Relaxed structures: Cmcm TaB(010) on R-3m NaTlO2(10-11)

7 cells of TaB(010) on 4 of NaTlO2(10-11), with [20-1] along [2-31-1]; the film is strained by +3.8% and −1.4% in the plane and −0.3% along its normal. The learned potential PET-MAD placed the film on the substrate, for up to three pairs of terminations. DFT then relaxed up to 6 Å on each side of the interface, with the rest of the substrate held and the rest of the film rigid, and the same atoms of each slab alone.

The interface (42 B, 32 Na, 64 O, 42 Ta and 32 Tl atoms), relaxed in r2SCAN+rVV10:
212
Lattice="-5.0348 -5.5 0 8.3913 -5.5 0 0 0 50.4" pbc="T T F"
Na 1.631 -9.286 7.511
Na -0.047 -3.786 7.511
O 0.063 -7.768 8.021
O -1.615 -2.268 8.021
O 3.264 -7.839 8.082
O 1.586 -2.339 8.082
Tl -1.695 -6.746 8.731
Tl 5.018 -6.746 8.731
Tl 1.689 -6.518 8.805
Tl 0.01 -1.018 8.805
O -0.035 -5.153 9.379
O 6.678 -5.153 9.379
O -3.3 -5.237 9.509
O 3.413 -5.237 9.509
Na 3.375 -9.071 10.199
Na -1.695 -3.589 10.175
Na 1.696 -3.571 10.199
Na 5.018 -3.589 10.175
O -1.66 -7.486 10.922
O 1.654 -7.451 10.937
O 5.053 -7.486 10.922
O -0.024 -1.951 10.937
Tl -3.35 -6.093 11.634
Tl -0.009 -6.077 11.619
Tl 3.363 -6.093 11.634
Tl 6.704 -6.077 11.619
O 3.349 -10.189 12.347
O 1.671 -4.689 12.347
O -1.666 -4.697 12.354
O 5.047 -4.697 12.354
Na 1.678 -8.573 13.059
Na 5.035 -8.573 13.059
Na 0 -3.073 13.059
Na 3.357 -3.073 13.059
O 0 -6.96 13.755
O 3.357 -6.96 13.755
O 6.713 -6.96 13.755
O 1.678 -1.46 13.755
Tl -1.678 -5.567 14.49
Tl 1.678 -5.567 14.49
Tl 5.035 -5.567 14.49
Tl 0 -0.067 14.49
O 1.678 -9.673 15.225
O -3.356 -4.173 15.225
O 0 -4.173 15.225
O 3.357 -4.173 15.225
Na 0 -8.061 15.92
Na 3.357 -8.061 15.92
Na -1.678 -2.561 15.92
Na 1.678 -2.561 15.92
O -1.678 -6.448 16.616
O 1.678 -6.448 16.616
O 5.035 -6.448 16.616
O 0 -0.948 16.616
Tl -3.356 -5.054 17.351
Tl 0 -5.054 17.351
Tl 3.357 -5.054 17.351
Tl 6.713 -5.054 17.351
O 3.357 -9.161 18.086
O -1.678 -3.661 18.086
O 1.678 -3.661 18.086
O 5.035 -3.661 18.086
Na -1.678 -7.548 18.782
Na 1.678 -7.548 18.782
Na 5.035 -7.548 18.782
Na 0 -2.048 18.782
O -3.356 -5.936 19.477
O 0 -5.936 19.477
O 3.357 -5.936 19.477
O 6.713 -5.936 19.477
Tl 3.357 -10.042 20.212
Tl -1.678 -4.542 20.212
Tl 1.678 -4.542 20.212
Tl 5.035 -4.542 20.212
O 1.678 -8.649 20.947
O 5.035 -8.649 20.947
O 0 -3.149 20.947
O 3.357 -3.149 20.947
Na 0 -7.036 21.643
Na 3.357 -7.036 21.643
Na 6.713 -7.036 21.643
Na 1.678 -1.536 21.643
O 3.357 -10.924 22.339
O -1.678 -5.424 22.339
O 1.678 -5.424 22.339
O 5.035 -5.424 22.339
Tl 1.678 -9.53 23.074
Tl -3.357 -4.03 23.074
Tl 0 -4.03 23.074
Tl 3.357 -4.03 23.074
O 0 -8.137 23.809
O 3.357 -8.137 23.809
O -1.678 -2.637 23.809
O 1.678 -2.637 23.809
Na -1.678 -6.524 24.504
Na 1.678 -6.524 24.504
Na 5.035 -6.524 24.504
Na 0 -1.024 24.504
O 3.363 -4.897 25.143
O -3.357 -4.943 25.154
O -0.009 -4.919 25.154
O 6.737 -4.905 25.159
Tl 1.664 -3.506 25.935
Tl 3.389 -8.998 25.953
Tl -1.724 -3.523 25.971
Tl 5.04 -3.547 25.965
O 5.014 -7.617 26.737
O 1.66 -7.777 26.871
O -0.034 -2.292 26.9
Na 3.201 -6.106 27.007
O 3.359 -2.264 26.963
Na -3.508 -6.137 27.123
Na 0.117 -6.107 27.183
Na 6.838 -6.079 27.16
O 1.666 -4.625 27.831
O 3.393 -10.098 27.887
O -1.699 -4.617 27.912
O 5.119 -4.646 27.934
Na 4.844 -6.591 28.888
Na -1.715 -6.493 28.929
Tl 1.691 -8.879 29.033
Tl 3.31 -3.729 29.027
Tl -0.002 -3.433 29.011
Tl -3.45 -3.883 29.227
O -3.633 -6.277 29.917
O 0.102 -6.68 30.039
O 6.382 -6.657 30.389
O 3.244 -6.148 30.374
Ta -3.522 -6.104 31.734
Ta 3.519 -4.673 31.732
Ta -2.454 -2.694 31.668
Ta 2.764 -7.511 31.754
Ta -0.407 -6.811 31.777
Ta 6.77 -5.369 31.811
Ta 0.53 -3.69 31.928
B 3.766 -9.574 32.561
B 0.642 -8.836 32.569
B -1.511 -4.858 32.561
B 2.571 -2.538 32.6
B 4.741 -6.452 32.727
B 1.575 -5.662 32.68
B -0.474 -1.722 32.685
B -3.061 -4.464 33.538
B 2.216 -9.193 33.58
B 6.308 -6.838 33.633
B 3.163 -6.064 33.64
B 0.042 -5.266 33.633
B 4.124 -2.936 33.572
B 1.043 -2.121 33.644
Ta 4.254 -8.027 34.344
Ta 1.133 -7.246 34.346
Ta -1.021 -3.302 34.349
Ta -1.98 -6.439 34.356
Ta 5.213 -4.875 34.352
Ta 2.092 -4.101 34.365
Ta -0.053 -0.146 34.361
Ta 2.218 -9.197 36.164
Ta 6.293 -6.839 36.176
Ta 3.181 -6.061 36.176
Ta 0.058 -5.272 36.172
Ta -3.059 -4.485 36.171
Ta 4.14 -2.91 36.171
Ta 1.021 -2.126 36.177
B 4.256 -8.02 36.892
B 1.139 -7.234 36.892
B -1.978 -6.449 36.892
B 5.215 -4.877 36.892
B 2.098 -4.091 36.892
B -1.019 -3.306 36.892
B -0.06 -0.163 36.892
B 2.697 -7.627 37.946
B -0.42 -6.841 37.946
B -3.537 -6.056 37.946
B 6.773 -5.27 37.946
B 3.656 -4.484 37.946
B 0.539 -3.698 37.946
B -2.578 -2.913 37.946
Ta 3.776 -9.591 38.664
Ta 0.659 -8.805 38.664
Ta 4.735 -6.448 38.664
Ta 1.618 -5.662 38.664
Ta -1.499 -4.877 38.664
Ta 2.577 -2.519 38.664
Ta -0.54 -1.734 38.664
Ta 2.696 -7.628 40.464
Ta -0.42 -6.843 40.464
Ta -3.537 -6.057 40.464
Ta 6.772 -5.271 40.464
Ta 3.655 -4.485 40.464
Ta 0.539 -3.7 40.464
Ta -2.578 -2.914 40.464
B 3.776 -9.592 41.21
B 0.659 -8.806 41.21
B 4.735 -6.449 41.21
B 1.618 -5.663 41.21
B -1.499 -4.878 41.21
B 2.577 -2.521 41.21
B -0.54 -1.735 41.21
B 2.215 -9.2 42.213
B 6.291 -6.843 42.213
B 3.174 -6.058 42.213
B 0.057 -5.272 42.213
B -3.06 -4.486 42.213
B 4.133 -2.915 42.213
B 1.016 -2.129 42.213
Ta 4.253 -8.02 42.93
Ta 1.136 -7.234 42.93
Ta -1.98 -6.448 42.93
Ta 5.212 -4.877 42.93
Ta 2.095 -4.091 42.93
Ta -1.021 -3.305 42.93
Ta -0.062 -0.163 42.93

The slab of R-3m NaTlO2(10-11) alone (32 Na, 64 O and 32 Tl atoms), relaxed in r2SCAN+rVV10:
128
Lattice="-5.0348 -5.5 0 8.3913 -5.5 0 0 0 35.84" pbc="T T F"
Na 1.631 -9.286 6.646
Na -0.047 -3.786 6.646
O 0.063 -7.768 7.157
O 3.264 -7.839 7.218
O -1.615 -2.268 7.157
O 1.586 -2.339 7.218
Tl -1.695 -6.746 7.867
Tl 5.018 -6.746 7.867
Tl 1.689 -6.518 7.94
Tl 0.01 -1.018 7.94
O -0.035 -5.153 8.514
O 6.678 -5.153 8.514
O -3.3 -5.237 8.645
O 3.413 -5.237 8.645
Na 3.375 -9.071 9.335
Na -1.695 -3.589 9.31
Na 1.696 -3.571 9.335
Na 5.018 -3.589 9.31
O -1.66 -7.486 10.057
O 1.654 -7.451 10.072
O 5.053 -7.486 10.057
O -0.024 -1.951 10.072
Tl -3.35 -6.093 10.77
Tl -0.009 -6.077 10.754
Tl 3.363 -6.093 10.77
Tl 6.704 -6.077 10.754
O 3.349 -10.189 11.483
O -1.666 -4.697 11.49
O 1.671 -4.689 11.483
O 5.047 -4.697 11.49
Na 1.678 -8.573 12.194
Na 5.035 -8.573 12.194
Na 0 -3.073 12.194
Na 3.357 -3.073 12.194
O 0 -6.96 12.89
O 3.357 -6.96 12.89
O 6.713 -6.96 12.89
O 1.678 -1.46 12.89
Tl -1.678 -5.567 13.625
Tl 1.678 -5.567 13.625
Tl 5.035 -5.567 13.625
Tl 0 -0.067 13.625
O 1.678 -9.673 14.36
O -3.356 -4.173 14.36
O 0 -4.173 14.36
O 3.357 -4.173 14.36
Na 0 -8.061 15.056
Na 3.357 -8.061 15.056
Na -1.678 -2.561 15.056
Na 1.678 -2.561 15.056
O -1.678 -6.448 15.752
O 1.678 -6.448 15.752
O 5.035 -6.448 15.752
O 0 -0.948 15.752
Tl -3.356 -5.054 16.487
Tl 0 -5.054 16.487
Tl 3.357 -5.054 16.487
Tl 6.713 -5.054 16.487
O 3.357 -9.161 17.222
O -1.678 -3.661 17.222
O 1.678 -3.661 17.222
O 5.035 -3.661 17.222
Na -1.678 -7.548 17.917
Na 1.678 -7.548 17.917
Na 5.035 -7.548 17.917
Na 0 -2.048 17.917
O -3.356 -5.936 18.613
O 0 -5.936 18.613
O 3.357 -5.936 18.613
O 6.713 -5.936 18.613
Tl 3.357 -10.042 19.348
Tl -1.678 -4.542 19.348
Tl 1.678 -4.542 19.348
Tl 5.035 -4.542 19.348
O 1.678 -8.649 20.083
O 5.035 -8.649 20.083
O 0 -3.149 20.083
O 3.357 -3.149 20.083
Na 0 -7.036 20.779
Na 3.357 -7.036 20.779
Na 6.713 -7.036 20.779
Na 1.678 -1.536 20.779
O 3.357 -10.924 21.474
O -1.678 -5.424 21.474
O 1.678 -5.424 21.474
O 5.035 -5.424 21.474
Tl 1.678 -9.53 22.209
Tl -3.357 -4.03 22.209
Tl 0 -4.03 22.209
Tl 3.357 -4.03 22.209
O 0 -8.137 22.944
O 3.357 -8.137 22.944
O -1.678 -2.637 22.944
O 1.678 -2.637 22.944
Na -1.678 -6.524 23.64
Na 1.678 -6.524 23.64
Na 5.035 -6.524 23.64
Na 0 -1.024 23.64
O -0.012 -4.895 24.348
O 6.701 -4.895 24.348
O -3.35 -4.904 24.353
O 3.363 -4.903 24.352
Tl 3.351 -9.002 25.064
Tl -1.669 -3.518 25.079
Tl 1.672 -3.502 25.064
Tl 5.045 -3.518 25.079
O -1.653 -7.651 25.772
O 5.06 -7.651 25.772
O 1.662 -7.613 25.786
O -0.016 -2.113 25.786
Na -3.368 -6.025 26.511
Na 0.022 -6.003 26.532
Na 3.342 -6.024 26.51
Na 6.734 -6.003 26.531
O 3.294 -9.851 27.193
O 1.616 -4.351 27.193
O -1.658 -4.447 27.322
O 5.055 -4.448 27.321
Tl 5.036 -8.577 27.891
Tl 3.357 -3.078 27.891
Tl 1.707 -8.351 27.967
Tl 0.029 -2.851 27.967
O 3.467 -7.266 28.628
O 1.788 -1.766 28.629
O -0.042 -7.332 28.672
O 6.671 -7.331 28.671
Na -1.615 -5.827 29.197
Na 5.098 -5.826 29.197

The strained slab of Cmcm TaB(010) alone (42 B and 42 Ta atoms), relaxed in r2SCAN+rVV10:
84
Lattice="-5.0348 -5.5 0 8.3913 -5.5 0 0 0 25.6" pbc="T T F"
Ta 2.688 -7.623 7.258
Ta -0.434 -6.838 7.258
Ta -3.547 -6.053 7.257
Ta 6.761 -5.267 7.258
Ta 3.644 -4.481 7.258
Ta 0.528 -3.695 7.258
Ta -2.59 -2.909 7.257
B 3.765 -9.588 7.98
B 0.648 -8.802 7.98
B 4.723 -6.445 7.981
B 1.607 -5.66 7.98
B -1.51 -4.874 7.981
B 2.566 -2.517 7.981
B -0.551 -1.731 7.981
B 2.207 -9.195 8.973
B 6.282 -6.838 8.974
B 3.166 -6.052 8.975
B 0.048 -5.267 8.973
B -3.068 -4.481 8.974
B 4.124 -2.91 8.974
B 1.008 -2.124 8.974
Ta 4.244 -8.017 9.724
Ta 1.127 -7.231 9.723
Ta -1.989 -6.445 9.724
Ta 5.203 -4.874 9.724
Ta 2.086 -4.088 9.724
Ta -1.03 -3.303 9.724
Ta -0.071 -0.16 9.724
Ta 2.206 -9.195 11.559
Ta 6.282 -6.838 11.559
Ta 3.165 -6.053 11.559
Ta 0.049 -5.267 11.559
Ta -3.068 -4.481 11.559
Ta 4.124 -2.91 11.559
Ta 1.008 -2.124 11.559
B 4.244 -8.017 12.275
B 1.128 -7.231 12.275
B -1.989 -6.446 12.275
B 5.204 -4.874 12.275
B 2.087 -4.088 12.275
B -1.03 -3.303 12.275
B -0.071 -0.16 12.275
B 2.686 -7.624 13.329
B -0.431 -6.838 13.329
B -3.548 -6.052 13.329
B 6.762 -5.267 13.329
B 3.645 -4.481 13.329
B 0.528 -3.695 13.329
B -2.589 -2.91 13.329
Ta 3.765 -9.588 14.048
Ta 0.648 -8.802 14.048
Ta 4.724 -6.445 14.048
Ta 1.607 -5.659 14.048
Ta -1.51 -4.873 14.048
Ta 2.566 -2.516 14.048
Ta -0.551 -1.731 14.048
Ta 2.685 -7.625 15.847
Ta -0.432 -6.84 15.847
Ta -3.549 -6.054 15.847
Ta 6.761 -5.268 15.847
Ta 3.644 -4.482 15.847
Ta 0.527 -3.697 15.847
Ta -2.59 -2.911 15.847
B 3.765 -9.589 16.594
B 0.648 -8.803 16.594
B 4.724 -6.446 16.594
B 1.607 -5.66 16.594
B -1.51 -4.875 16.594
B 2.566 -2.518 16.594
B -0.551 -1.732 16.594
B 2.203 -9.197 17.597
B 6.279 -6.84 17.597
B 3.162 -6.054 17.597
B 0.046 -5.269 17.597
B -3.071 -4.483 17.597
B 4.121 -2.912 17.597
B 1.005 -2.126 17.597
Ta 4.242 -8.017 18.314
Ta 1.125 -7.231 18.314
Ta -1.992 -6.445 18.314
Ta 5.201 -4.874 18.314
Ta 2.084 -4.088 18.314
Ta -1.033 -3.302 18.314
Ta -0.074 -0.159 18.314

The interface (42 B, 32 Na, 64 O, 42 Ta and 32 Tl atoms), relaxed in r2SCAN+rVV10:
212
Lattice="-5.0348 -5.5 0 8.3913 -5.5 0 0 0 50.4" pbc="T T F"
Na 1.631 -9.286 7.554
Na -0.047 -3.786 7.554
O 0.063 -7.768 8.065
O 3.264 -7.839 8.126
O -1.615 -2.268 8.065
O 1.586 -2.339 8.126
Tl -1.695 -6.746 8.774
Tl 5.018 -6.746 8.774
Tl 1.689 -6.518 8.848
Tl 0.01 -1.018 8.848
O -0.035 -5.153 9.422
O 6.678 -5.153 9.422
O -3.3 -5.237 9.553
O 3.413 -5.237 9.553
Na 3.375 -9.071 10.242
Na -1.695 -3.589 10.218
Na 1.696 -3.571 10.242
Na 5.018 -3.589 10.218
O -1.66 -7.486 10.965
O 1.654 -7.451 10.98
O 5.053 -7.486 10.965
O -0.024 -1.951 10.98
Tl -3.35 -6.093 11.677
Tl -0.009 -6.077 11.662
Tl 3.363 -6.093 11.677
Tl 6.704 -6.077 11.662
O 3.349 -10.189 12.39
O -1.666 -4.697 12.398
O 1.671 -4.689 12.39
O 5.047 -4.697 12.398
Na 1.678 -8.573 13.102
Na 5.035 -8.573 13.102
Na 0 -3.073 13.102
Na 3.357 -3.073 13.102
O 0 -6.96 13.798
O 3.357 -6.96 13.798
O 6.713 -6.96 13.798
O 1.678 -1.46 13.798
Tl -1.678 -5.567 14.533
Tl 1.678 -5.567 14.533
Tl 5.035 -5.567 14.533
Tl 0 -0.067 14.533
O 1.678 -9.673 15.268
O -3.356 -4.173 15.268
O 0 -4.173 15.268
O 3.357 -4.173 15.268
Na 0 -8.061 15.964
Na 3.357 -8.061 15.964
Na -1.678 -2.561 15.964
Na 1.678 -2.561 15.964
O -1.678 -6.448 16.66
O 1.678 -6.448 16.66
O 5.035 -6.448 16.66
O 0 -0.948 16.66
Tl -3.356 -5.054 17.395
Tl 0 -5.054 17.395
Tl 3.357 -5.054 17.395
Tl 6.713 -5.054 17.395
O 3.357 -9.161 18.129
O -1.678 -3.661 18.129
O 1.678 -3.661 18.129
O 5.035 -3.661 18.129
Na -1.678 -7.548 18.825
Na 1.678 -7.548 18.825
Na 5.035 -7.548 18.825
Na 0 -2.048 18.825
O -3.356 -5.936 19.521
O 0 -5.936 19.521
O 3.357 -5.936 19.521
O 6.713 -5.936 19.521
Tl 3.357 -10.042 20.256
Tl -1.678 -4.542 20.256
Tl 1.678 -4.542 20.256
Tl 5.035 -4.542 20.256
O 1.678 -8.649 20.991
O 5.035 -8.649 20.991
O 0 -3.149 20.991
O 3.357 -3.149 20.991
Na 0 -7.036 21.686
Na 3.357 -7.036 21.686
Na 6.713 -7.036 21.686
Na 1.678 -1.536 21.686
O 3.357 -10.924 22.382
O -1.678 -5.424 22.382
O 1.678 -5.424 22.382
O 5.035 -5.424 22.382
Tl 1.678 -9.53 23.117
Tl -3.357 -4.03 23.117
Tl 0 -4.03 23.117
Tl 3.357 -4.03 23.117
O 0 -8.137 23.852
O 3.357 -8.137 23.852
O -1.678 -2.637 23.852
O 1.678 -2.637 23.852
Na -1.678 -6.524 24.548
Na 1.678 -6.524 24.548
Na 5.035 -6.524 24.548
Na 0 -1.024 24.548
O -3.345 -4.943 25.183
O 0.027 -4.901 25.196
O 3.335 -4.88 25.222
O 6.699 -4.904 25.224
Tl 3.391 -8.981 25.975
Tl -1.734 -3.483 25.978
Tl 1.671 -3.5 26.018
Tl 5.025 -3.545 26.045
O 1.66 -7.766 26.817
O 5.004 -7.589 26.755
O -0.009 -2.243 26.888
O 3.367 -2.281 27.035
Na 0.154 -6.106 27.131
Na 3.191 -6.09 27.079
Na -3.413 -6.171 27.181
Na 6.798 -6.099 27.231
O 3.453 -10.112 27.857
O -1.572 -4.557 27.869
O 4.912 -4.66 28.089
O 1.578 -4.569 28.052
Na -1.356 -6.271 29.034
Tl -0.11 -3.203 29.018
Tl 1.747 -9.111 29.068
Na 4.736 -6.707 29.053
Tl 3.249 -3.729 29.192
Tl -3.39 -4.049 29.297
O 6.848 -6.285 29.534
O 1.621 -1.213 29.509
O 0.128 -7.505 29.789
O 2.85 -6.683 30.64
Ta 6.894 -6.133 31.321
Ta 1.634 -1.355 31.327
B -0.401 -2.665 31.433
B 1.807 -6.373 31.488
B 2.711 -3.381 31.503
Ta -0.287 -7.668 31.589
B 3.83 -10.45 31.73
B 4.978 -7.296 31.733
B -1.373 -5.723 31.685
B 5.807 -4.164 31.686
Ta 2.798 -8.495 32.01
Ta -2.491 -3.764 32.022
Ta 3.868 -5.289 32.087
Ta 0.663 -4.494 32.099
Ta 4.853 -7.294 33.94
Ta 1.749 -6.498 33.871
Ta -1.327 -5.724 33.915
Ta -4.422 -4.948 33.941
Ta 5.871 -4.163 33.935
Ta 2.707 -3.345 33.865
Ta -0.428 -2.576 33.85
B 2.852 -8.482 34.542
B -0.268 -7.688 34.624
B 3.788 -5.311 34.563
B 0.68 -4.523 34.572
B -2.419 -3.758 34.56
B 6.92 -6.117 34.697
B 1.642 -1.403 34.684
B 2.249 -4.914 35.646
B 4.409 -8.869 35.696
B 1.277 -8.07 35.682
B -1.837 -7.297 35.695
B 5.375 -5.718 35.711
B -0.863 -4.128 35.657
B 0.085 -1.015 35.698
Ta 2.374 -10.032 36.414
Ta 3.32 -6.889 36.392
Ta 0.207 -6.108 36.397
Ta -2.908 -5.333 36.416
Ta 4.277 -3.753 36.394
Ta 1.163 -2.968 36.4
Ta -1.939 -2.183 36.417
Ta 4.403 -8.862 38.21
Ta 1.286 -8.076 38.21
Ta -1.83 -7.29 38.21
Ta 5.362 -5.719 38.21
Ta 2.245 -4.933 38.21
Ta -0.871 -4.148 38.21
Ta 0.088 -1.005 38.21
B 2.365 -10.041 38.917
B 3.324 -6.898 38.917
B 0.208 -6.112 38.917
B -2.909 -5.327 38.917
B 4.283 -3.755 38.917
B 1.167 -2.97 38.917
B -1.95 -2.184 38.917
B 4.882 -7.291 40.014
B 1.766 -6.506 40.014
B -1.351 -5.72 40.014
B -4.468 -4.934 40.014
B 5.841 -4.149 40.014
B 2.725 -3.363 40.014
B -0.392 -2.577 40.014
Ta 2.846 -8.47 40.677
Ta -0.271 -7.684 40.677
Ta 6.921 -6.113 40.677
Ta 3.805 -5.327 40.677
Ta 0.688 -4.541 40.677
Ta -2.429 -3.756 40.677
Ta 1.647 -1.399 40.677
Ta 4.885 -7.293 42.58
Ta 1.768 -6.507 42.58
Ta -1.349 -5.721 42.58
Ta -4.466 -4.936 42.58
Ta 5.844 -4.15 42.58
Ta 2.727 -3.364 42.58
Ta -0.39 -2.578 42.58
B 2.846 -8.472 42.949
B -0.271 -7.686 42.949
B 6.922 -6.115 42.949
B 3.805 -5.329 42.949
B 0.688 -4.544 42.949
B -2.429 -3.758 42.949
B 1.647 -1.401 42.949

The strained slab of Cmcm TaB(010) alone (42 B and 42 Ta atoms), relaxed in r2SCAN+rVV10:
84
Lattice="-5.0348 -5.5 0 8.3913 -5.5 0 0 0 25.6" pbc="T T F"
B 4.878 -7.248 7.098
B 1.761 -6.462 7.098
B -1.356 -5.677 7.098
B -4.473 -4.891 7.098
B 5.837 -4.105 7.098
B 2.72 -3.319 7.098
B -0.397 -2.534 7.098
Ta 2.84 -8.427 7.51
Ta -0.277 -7.641 7.51
Ta 6.916 -6.069 7.51
Ta 3.799 -5.284 7.51
Ta 0.682 -4.498 7.51
Ta -2.434 -3.712 7.51
Ta 1.641 -1.355 7.51
Ta 4.878 -7.248 9.422
Ta 1.761 -6.462 9.422
Ta -1.356 -5.676 9.422
Ta -4.472 -4.891 9.422
Ta 5.837 -4.105 9.422
Ta 2.72 -3.319 9.422
Ta -0.396 -2.533 9.422
B 2.84 -8.426 10.055
B -0.277 -7.641 10.055
B 6.916 -6.069 10.055
B 3.799 -5.284 10.055
B 0.682 -4.498 10.055
B -2.434 -3.712 10.055
B 1.641 -1.355 10.055
B 4.399 -8.819 11.199
B 1.282 -8.034 11.199
B -1.835 -7.248 11.199
B 5.358 -5.676 11.199
B 2.241 -4.891 11.199
B -0.876 -4.105 11.199
B 0.083 -0.962 11.199
Ta 2.361 -9.998 11.895
Ta 3.32 -6.855 11.895
Ta 0.203 -6.069 11.895
Ta -2.914 -5.284 11.895
Ta 4.279 -3.712 11.895
Ta 1.162 -2.926 11.895
Ta -1.955 -2.141 11.895
Ta 4.399 -8.819 13.703
Ta 1.282 -8.033 13.703
Ta -1.835 -7.248 13.703
Ta 5.358 -5.676 13.703
Ta 2.241 -4.89 13.703
Ta -0.876 -4.105 13.703
Ta 0.083 -0.962 13.703
B 2.361 -9.998 14.409
B 3.32 -6.855 14.409
B 0.203 -6.069 14.409
B -2.914 -5.284 14.409
B 4.279 -3.712 14.409
B 1.162 -2.927 14.409
B -1.955 -2.141 14.409
B 4.878 -7.248 15.507
B 1.761 -6.463 15.507
B -1.356 -5.677 15.507
B -4.473 -4.891 15.507
B 5.837 -4.106 15.507
B 2.72 -3.32 15.507
B -0.397 -2.534 15.507
Ta 2.841 -8.427 16.169
Ta -0.276 -7.641 16.169
Ta 6.917 -6.07 16.169
Ta 3.8 -5.284 16.169
Ta 0.683 -4.498 16.169
Ta -2.433 -3.713 16.169
Ta 1.642 -1.355 16.169
Ta 4.88 -7.25 18.073
Ta 1.764 -6.464 18.073
Ta -1.353 -5.678 18.073
Ta -4.47 -4.893 18.073
Ta 5.839 -4.107 18.073
Ta 2.723 -3.321 18.073
Ta -0.394 -2.535 18.073
B 2.842 -8.429 18.442
B -0.275 -7.644 18.442
B 6.918 -6.072 18.442
B 3.801 -5.286 18.442
B 0.684 -4.501 18.442
B -2.433 -3.715 18.442
B 1.643 -1.358 18.442
